Relaxed structures: Re3Be on amorphous SiO2

The learned potential PET-MAD made the oxide and the electrode by melting and quenching. DFT then relaxed the atoms toward forces of 0.1 eV/Å.

A periodic stack of oxide and electrode (Be23O68Re70Si34), relaxed in r2SCAN:
195
Lattice="10.5 0 0 0 10.5 0 0 0 25.1685" pbc="T T T"
O 5.369 9.585 0.531
O 8.026 10.097 0.543
Si 4.071 0.094 0.704
Si 6.726 5.085 0.693
Si 3.829 6.064 0.707
O 9.291 2.846 0.998
O 5.384 5.878 1.038
O 3.057 4.695 1.133
O 2.73 9.791 1.099
O 0.655 5.556 1.305
Si 0.146 7.099 1.252
O 3.343 7.351 1.504
O 1.174 2.859 1.677
O 9.136 7.108 1.8
O 4.251 1.19 1.864
Si 1.649 4.412 1.894
Si 8.449 0.051 2.049
O 10.015 0.542 2.009
O 7.638 4.991 2.04
Si 2.519 8.572 2.128
Si 10.262 2.177 2.202
O 0.984 8.098 2.217
O 7.761 1.377 2.664
O 5.899 3.107 2.698
Si 8.421 6.133 2.898
O 7.851 9.389 2.979
Si 4.68 2.102 3.082
O 1.709 4.551 3.504
O 3.121 9.054 3.566
Si 6.934 2.294 3.674
O 10.116 2.459 3.801
O 3.58 2.912 3.822
O 7.353 6.991 3.755
O 9.509 5.595 3.945
O 3.555 6.55 3.941
Si 7.157 8.531 4.148
O 5.617 1.308 4.257
O 5.537 8.629 4.373
Si 4.031 8.043 4.469
Si 2.431 3.644 4.656
O 7.642 3.073 4.824
O 1.691 2.36 5.308
Si 2.626 6.306 5.315
O 1.025 6.57 5.367
Si 0.039 2.547 5.479
Si 10.054 5.726 5.511
O 7.947 9.085 5.476
O 2.958 4.759 5.726
O 0.173 4.207 5.806
O 3.426 7.647 5.981
Be 7.896 2.733 6.257
Re 5.187 0.718 6.449
Be 7.888 10.44 6.426
Be 8.063 8.28 6.848
Re 8.456 5.89 7.522
Be 6.192 4.269 7.642
Re 6.082 6.833 7.557
Re 9.649 1.626 7.693
Re 6.078 9.495 7.948
Re 6.685 1.594 8.044
Be 4.24 2.246 8.223
Re 0.603 4.979 8.247
Re 1.688 1.835 8.309
Re 3.41 10.477 8.255
Re 8.326 3.616 8.532
Be 10.076 7.588 8.597
Re 8.597 10.035 8.617
Re 1.039 9.444 8.799
Re 4.706 5.592 9.249
Re 2.163 6.995 9.157
Re 2.706 4.017 9.342
Re 7.651 7.63 9.326
Be 7.002 5.292 9.406
Re 4.892 8.204 9.729
Re 5.75 3.233 9.817
Re 10.382 3.219 9.97
Re 9.345 5.761 10.075
Re 5.359 0.38 10.226
Be 9.58 9.065 10.443
Re 0.498 0.772 10.453
Re 8.049 1.248 10.606
Re 3.214 1.672 10.558
Be 1.248 5.304 10.69
Re 2.776 9.596 10.69
Re 0.686 7.539 11.173
Re 7.173 9.38 11.18
Re 7.893 3.857 11.264
Re 6.262 6.433 11.321
Re 3.445 6.792 11.406
Re 1.739 3.28 11.928
Re 4.041 4.3 11.9
Re 8.692 7.394 12.082
Re 5.779 2.19 12.194
Be 3.915 0.412 12.444
Re 9.747 2.071 12.405
Re 4.871 8.809 12.434
Re 10.124 4.885 12.464
Re 9.758 9.781 12.769
Re 1.523 0.71 12.903
Be 6.073 4.376 13.047
Re 2.212 8.488 13.003
Be 7.765 5.564 13.144
Re 2.103 5.765 13.274
Re 7.656 0.749 13.398
Be 7.189 8.823 13.434
Re 5.512 6.687 13.741
Re 8.172 3.349 13.848
Re 3.549 2.274 13.855
Re 0.017 7.178 13.946
Be 5.376 0.505 14.055
Re 1.013 3.278 14.349
Re 4.088 4.831 14.685
Re 3.411 10.011 14.672
Re 5.888 2.672 14.916
Re 7.825 7.127 14.909
Re 0.767 9.428 14.913
Re 9.679 1.43 15.127
Be 6.848 4.921 15.087
Re 9.475 5.187 15.225
Re 8.54 9.579 15.34
Re 3.163 7.36 15.462
Re 5.861 9.081 15.515
Re 1.765 1.213 15.73
Re 1.591 5.305 15.959
Re 7.063 1.014 16.232
Re 5.594 6.52 16.408
Re 3.147 3.169 16.516
Re 8.357 3.279 16.522
Re 10.08 7.662 16.563
Re 4.352 0.626 16.705
Be 0.438 3.035 16.741
Be 10.44 10.313 16.909
Re 5.718 3.947 17.003
Be 7.791 5.747 17.005
Re 2.281 9.204 17.034
Be 7.493 8.073 17.102
Be 3.657 5.455 17.177
Re 10.011 5.032 17.61
Re 4.741 8.466 17.703
Re 1.611 6.931 17.811
Be 2.35 1.246 18.025
Be 6.107 10.234 18.06
Be 4.512 2.335 18.409
O 7.232 0.486 18.691
O 9.423 1.433 19.548
O 1.795 1.486 19.708
Si 6.143 8.217 19.85
Si 7.834 1.279 19.922
O 4.546 2.213 20.13
O 7.1 2.728 20.214
O 1.504 5.779 20.229
O 6.23 6.616 20.227
Si 0.231 1.814 20.363
O 0.168 3.428 20.607
O 7.667 8.596 20.641
Si 3.057 1.857 20.785
O 5.458 9.26 21.048
Si 5.763 3.003 21.072
Si 1.38 4.348 21.135
O 5.301 4.525 21.183
O 7.584 0.56 21.362
O 2.599 3.297 21.36
Si 6.202 5.817 21.603
O 0.264 0.972 21.708
Si 1.68 6.614 21.698
Si 6.936 9.605 21.708
O 3.289 0.689 21.834
O 3.234 6.959 21.757
O 0.843 7.868 22.225
O 7.553 5.157 22.257
O 1.264 5.227 22.502
O 5.746 2.46 22.597
O 5.593 6.8 22.754
O 9.118 6.996 23.052
Si 4.103 7.332 23.074
Si 0.209 0.424 23.227
Si 3.165 10.367 23.238
O 3.878 8.92 23.309
O 9.72 9.628 23.34
Si 10.24 8.076 23.43
O 6.858 9.534 23.353
Si 8.484 5.598 23.527
O 1.606 10.213 23.548
O 8.13 2.396 23.694
Si 6.56 2.518 24.009
O 9.549 4.428 23.979
O 0.02 1.755 24.131
O 3.572 6.435 24.31
O 3.753 0.774 24.43
Si 9.418 2.89 24.544
O 6.223 1.201 24.831
O 7.586 5.961 24.808
Si 6.658 10.148 24.847
O 0.278 7.695 24.908
O 6.297 3.761 25.001

A periodic stack of oxide and electrode (Be23O68Re70Si34), relaxed in r2SCAN:
195
Lattice="10.5 0 0 0 10.5 0 0 0 27.1313" pbc="T T T"
O 6.397 7.158 0.197
O 4.929 4.909 0.271
Si 2.999 7.977 0.415
Si 4.826 3.365 0.759
O 8.981 3.537 0.948
Si 10.331 4.445 0.943
O 6.676 9.758 0.851
O 6.341 2.861 0.97
Si 5.391 6.255 1.063
O 1.209 3.618 1.165
O 4.068 7.159 1.324
O 2.351 9.174 1.278
Si 7.759 2.825 1.744
O 2.049 1.285 1.871
O 8.162 1.269 1.912
O 3.797 3.322 2.02
Si 2.237 2.86 2.157
O 10.163 5.507 2.151
Si 7.428 10.345 2.151
O 6.206 5.792 2.39
Si 2.017 10.263 2.412
O 8.542 9.247 2.552
O 0.545 9.957 2.979
O 7.454 3.559 3.167
O 6.352 0.083 3.329
Si 9.809 9.112 3.544
Si 6.968 5.045 3.618
O 3.107 10.185 3.595
O 1.875 3.27 3.68
Si 9.904 6.016 3.66
O 10.225 7.586 3.726
O 8.339 5.796 4.067
O 4.438 7.212 4.349
O 0.501 5.32 4.637
O 10.059 1.769 4.671
O 5.851 4.977 4.817
Si 6.165 0.154 4.935
Si 1.718 4.303 4.912
O 9.359 9.717 4.985
Si 3.3 0.084 5.152
O 3.151 5.007 5.239
Si 4.54 5.831 5.234
O 4.735 0.87 5.253
Si 9.07 0.718 5.485
O 6.056 9.105 5.451
O 7.475 0.935 5.552
Si 4.723 8.212 5.638
O 1.988 0.869 5.654
Si 0.713 1.817 5.879
O 3.457 9.164 5.93
O 1.25 3.322 6.152
O 4.841 6.828 6.603
O 10.034 1.033 6.844
Be 1.226 6.394 8.264
Be 4.876 7.182 8.268
Be 7.985 8.18 8.435
Be 10.231 8.63 8.382
Be 9.925 0.925 8.482
Re 2.496 3.773 8.611
Re 7.173 5.717 8.919
Be 7.035 3.274 9
Re 9.32 3.969 9.002
Be 7.967 10.36 9.015
Be 1.426 10.236 9.091
Re 5.755 1.142 9.2
Re 3.254 1.35 9.2
Re 9.52 6.621 9.205
Re 3.589 9.054 9.382
Re 4.813 3.964 9.475
Re 6.076 9.07 9.474
Re 3.219 6.108 9.712
Re 0.785 1.977 10.08
Re 0.846 4.912 10.071
Re 1.268 7.91 10.133
Re 8.562 1.946 10.244
Re 9.911 9.825 10.316
Re 5.631 6.608 10.575
Be 7.898 7.982 10.726
Re 7.602 4.612 11.117
Re 2.862 3.149 11.237
Re 4.55 0.264 11.289
Re 7.38 0.138 11.387
Re 5.93 2.61 11.363
Re 1.978 0.137 11.482
Be 4.435 4.85 11.642
Re 9.766 6.518 11.732
Re 3.37 8.092 11.704
Re 10.072 3.631 11.841
Re 1.925 5.826 12.155
Re 5.9 8.753 12.205
Re 10.008 0.85 12.351
Re 0.901 8.578 12.648
Be 8.001 2.368 12.793
Re 7.275 6.662 12.944
Re 8.685 8.925 12.867
Be 1.371 2.532 13.068
Re 4.798 6.471 13.312
Re 3.556 1.648 13.38
Re 5.923 4.022 13.504
Re 6.058 0.833 13.631
Re 8.739 4.765 13.721
Re 3.296 4.267 13.785
Re 3.801 9.431 13.865
Be 0.79 4.438 14.042
Be 2.549 7.127 13.958
Re 1.32 0.39 14.144
Re 0.124 6.732 14.344
Re 9.933 2.476 14.572
Re 8.523 0.272 14.692
Re 6.283 9.093 14.727
Be 10.235 9.1 14.819
Re 7.47 2.902 15.247
Re 8.357 7.6 15.262
Re 4.849 2.281 15.481
Re 6.626 5.678 15.483
Re 2.008 2.775 15.619
Re 1.978 8.727 15.592
Re 4.148 6.982 15.721
Be 3.026 0.516 15.811
Re 1.784 5.61 16.014
Re 9.366 5.273 16.201
Re 4.26 4.408 16.529
Be 6.355 7.72 16.532
Re 0.322 0.361 16.568
Re 6.478 0.584 16.73
Re 4.544 9.226 16.929
Be 8.666 1.553 17.026
Re 0.03 7.759 16.956
Re 8.615 9.49 17.003
Re 0.001 3.279 17.123
Re 6.955 3.901 17.47
Re 3.873 1.746 17.725
Re 8.014 6.663 17.804
Re 2.647 7.294 17.882
Re 2.277 9.866 17.913
Be 1.56 1.756 18.051
Re 5.389 6.333 18.097
Re 2.29 4.044 18.166
Re 0.369 5.756 18.438
Re 6.534 8.989 18.409
Be 8.912 4.498 18.533
Be 6.128 1.947 18.62
Be 4.944 0.085 18.901
Re 4.764 3.971 18.911
Be 4.366 8.313 19.229
Re 3.331 5.912 19.737
O 10.35 6.959 20.166
O 0.564 1.807 20.823
O 1.341 9.559 21.025
Si 0.283 8.294 21.107
O 0.138 4.579 21.332
O 9.322 8.973 21.326
Si 10.036 6.046 21.551
Si 1.118 0.547 21.725
O 8.786 2.74 21.671
Si 10.361 3.014 21.686
O 8.508 5.97 22.055
O 6.176 2.558 22.178
O 7.801 0.321 22.258
O 3.318 6.46 22.3
Si 7.656 1.899 22.443
O 0.416 7.195 22.381
O 2.387 1.216 22.511
Si 9.073 9.908 22.619
O 6.116 7.034 22.66
O 10.439 0.26 22.825
O 2.903 3.932 22.983
O 0.507 2.915 23.193
Si 7.361 6.123 23.193
Si 4.595 7.114 23.19
Si 2.075 2.575 23.389
O 6.687 4.746 23.645
Si 2.949 5.422 23.604
Si 6.282 3.211 23.698
O 4.283 8.618 23.693
O 8.847 9.115 23.98
O 7.619 2.315 24.053
O 4.284 5.999 24.384
O 8.056 6.721 24.522
O 5.005 2.942 24.603
O 1.708 5.606 24.626
O 2.482 2.251 24.913
O 4.333 0.403 25.026
Si 8.993 7.93 25.046
Si 4.591 9.326 25.12
O 0.007 7.454 25.262
Si 4.002 1.93 25.36
O 6.132 9.063 25.513
Si 0.921 6.286 25.884
O 3.681 8.666 26.264
O 8.463 8.467 26.478
O 10.49 5.195 26.647
O 4.134 2.301 26.904
Si 6.905 8.613 26.858
O 1.902 6.926 26.998

A periodic stack of oxide and electrode (Be23O68Re70Si34), relaxed in r2SCAN:
195
Lattice="10.5 0 0 0 10.5 0 0 0 27.8499" pbc="T T T"
O 4.867 1.808 0.09
Si 9.335 7.775 0.772
O 7.857 8.47 0.802
Si 6.402 9.122 1.096
O 2.78 0.808 1.153
O 9.665 6.334 1.482
O 6.331 0.217 1.564
Si 5.552 1.666 1.556
O 10.249 8.808 1.587
O 6.236 3.132 1.971
O 0.548 0.617 2.182
O 5.779 8.138 2.204
Si 2.061 1.058 2.591
O 1.677 6.05 2.613
Si 10.211 9.892 2.747
O 4.458 1.916 2.809
Si 0.05 5.92 2.807
O 3.94 4.577 3.075
Si 5.077 3.424 3.157
O 1.666 2.488 3.287
O 10.303 4.384 3.253
O 8.74 10.358 3.288
Si 2.925 5.768 3.641
Si 5.375 7.635 3.648
O 2.789 0.072 3.685
O 3.859 7.105 3.665
O 9.995 6.936 3.951
Si 0.362 3.106 4.096
O 0.459 9.399 4.08
O 9.526 2.161 4.248
O 6.329 6.45 4.285
Si 8.67 0.839 4.594
O 5.839 3.556 4.574
O 5.65 8.892 4.651
O 7.098 0.987 4.953
O 2.301 5.52 5.104
Si 3.072 0.015 5.278
O 4.319 1.066 5.533
O 0.92 3.417 5.579
Si 9.866 7.013 5.567
Si 0.327 9.746 5.649
Si 6.859 6.532 5.818
O 9.456 0.139 5.887
O 8.286 7.233 5.928
O 1.614 0.178 6.007
Si 5.878 1.051 6.021
O 3.573 9.119 6.002
O 10.346 5.619 6.133
Si 5.778 3.839 6.168
Si 5.148 8.827 6.211
Si 1.326 4.858 6.328
O 0.159 8.261 6.266
O 6.924 5.025 6.492
O 4.362 4.296 6.645
O 5.75 7.392 6.705
O 6.16 2.403 6.87
O 5.918 10.136 6.915
Be 3.552 4.322 7.873
Re 9.772 0.843 8.575
Re 7.782 5.405 8.691
Re 1.605 5.085 8.838
Be 9.832 3.835 8.964
Be 1.129 7.699 8.997
Re 5.403 9.948 9.091
Re 1.336 2.537 9.3
Be 7.744 3.113 9.285
Re 5.925 7.457 9.288
Be 3.918 6.073 9.377
Re 5.488 2.286 9.643
Re 9.928 6.184 9.615
Re 3.323 8.479 9.565
Re 1.096 10.061 9.578
Re 3.346 0.965 9.693
Re 7.674 0.585 9.912
Re 9.504 8.575 10.032
Re 5.923 4.796 10.148
Be 3.366 4.108 10.175
Re 9.536 2.152 10.73
Be 7.743 6.632 10.816
Re 2.185 6.454 11.084
Re 7.066 8.848 11.07
Be 5.712 0.451 11.337
Re 0.856 4.107 11.336
Re 8.682 4.502 11.256
Be 9.84 10.458 11.364
Re 1.437 1.146 11.591
Re 6.898 2.622 11.626
Re 4.696 7.041 11.583
Re 3.682 9.757 11.633
Re 3.898 2.411 11.885
Re 10.298 6.548 12.128
Re 1.135 8.947 12.063
Be 9.195 8.771 12.468
Re 6.493 5.094 12.617
Re 3.365 4.804 12.696
Re 7.899 0.55 12.754
Be 1.754 2.864 13.124
Re 7.42 7.344 13.233
Re 9.903 2.683 13.264
Re 5.541 9.24 13.357
Re 5.362 1.349 13.562
Re 2.387 7.22 13.65
Re 10.435 10.479 13.716
Re 2.759 0.362 13.796
Re 8.923 5.219 13.994
Re 7.411 3.071 14.131
Be 5.115 3.946 14.108
Re 4.953 6.598 14.137
Re 1.145 4.901 14.308
Re 10.241 7.71 14.464
Re 3.213 2.772 14.817
Re 8.11 9.503 14.758
Be 8.91 1.455 15.055
Re 0.91 1.812 15.321
Be 9.736 3.557 15.47
Re 6.705 5.304 15.549
Be 8.217 7.204 15.576
Be 6.316 7.996 15.552
Re 3.937 8.526 15.569
Re 1.523 9.321 15.626
Re 5.822 10.429 15.694
Re 3.709 5.18 15.828
Re 5.539 2.556 16.034
Re 1.686 6.795 16.249
Re 3.32 0.552 16.469
Re 9.714 5.722 16.483
Re 9.84 10.268 16.482
Re 1.314 4.101 16.876
Re 7.657 0.842 17.088
Re 7.855 3.442 17.185
Re 10.123 2.251 17.387
Re 7.815 8.695 17.484
Re 3.521 2.937 17.648
Be 5.56 4.535 17.616
Re 5.133 7.058 17.553
Re 10.415 8.286 17.896
Re 2.807 8.585 17.922
Be 1.287 10.443 17.884
Re 7.563 6.14 18.046
Re 5.218 9.661 17.978
Re 3.329 5.48 18.361
Re 5.87 2.023 18.534
Re 0.852 6.077 18.542
Be 9.562 4.438 18.59
Re 3.539 0.771 18.899
Be 7.205 10.462 19.238
Re 7.219 4.008 19.405
Be 6.546 7.957 19.352
Be 4.655 3.768 19.525
Be 5.538 5.714 19.529
Si 0.134 9.09 20.232
O 0.323 0.24 20.644
O 7.631 0.089 20.664
O 6.726 8.144 21.026
O 1.485 8.564 21.073
O 9.386 8.673 21.298
Si 7.937 9.323 21.54
O 5.206 5.985 21.591
O 2.631 6.316 21.57
O 4.134 8.417 21.767
O 1.133 2.408 21.937
Si 5.503 7.572 21.974
Si 2.575 7.899 21.989
Si 0.548 0.889 22.093
O 3.341 3.894 22.205
Si 3.786 5.44 22.29
Si 1.945 3.4 22.922
O 7.603 9.539 23.113
O 1.487 0.034 23.186
O 9.77 0.788 23.161
O 1.071 4.71 23.39
O 6.016 7.588 23.494
O 2.326 7.924 23.605
O 3.936 5.9 23.847
Si 0.248 0.052 24.292
O 2.33 2.631 24.292
Si 6.878 8.71 24.287
Si 3.07 6.99 24.715
Si 0.743 5.249 24.911
O 10.026 6.336 24.87
O 10.313 9.107 24.885
O 7.973 7.981 25.22
O 5.84 9.595 25.163
O 0.522 1.117 25.501
O 1.991 6.1 25.528
Si 9.56 7.783 25.491
Si 1.428 2.47 25.636
O 0.564 3.865 25.782
O 3.914 7.895 25.751
Si 4.698 9.223 26.269
O 3.64 10.426 26.559
O 2.442 2.275 26.872
O 9.796 7.683 27.082
Si 3.408 1.189 27.569
O 5.473 8.933 27.647
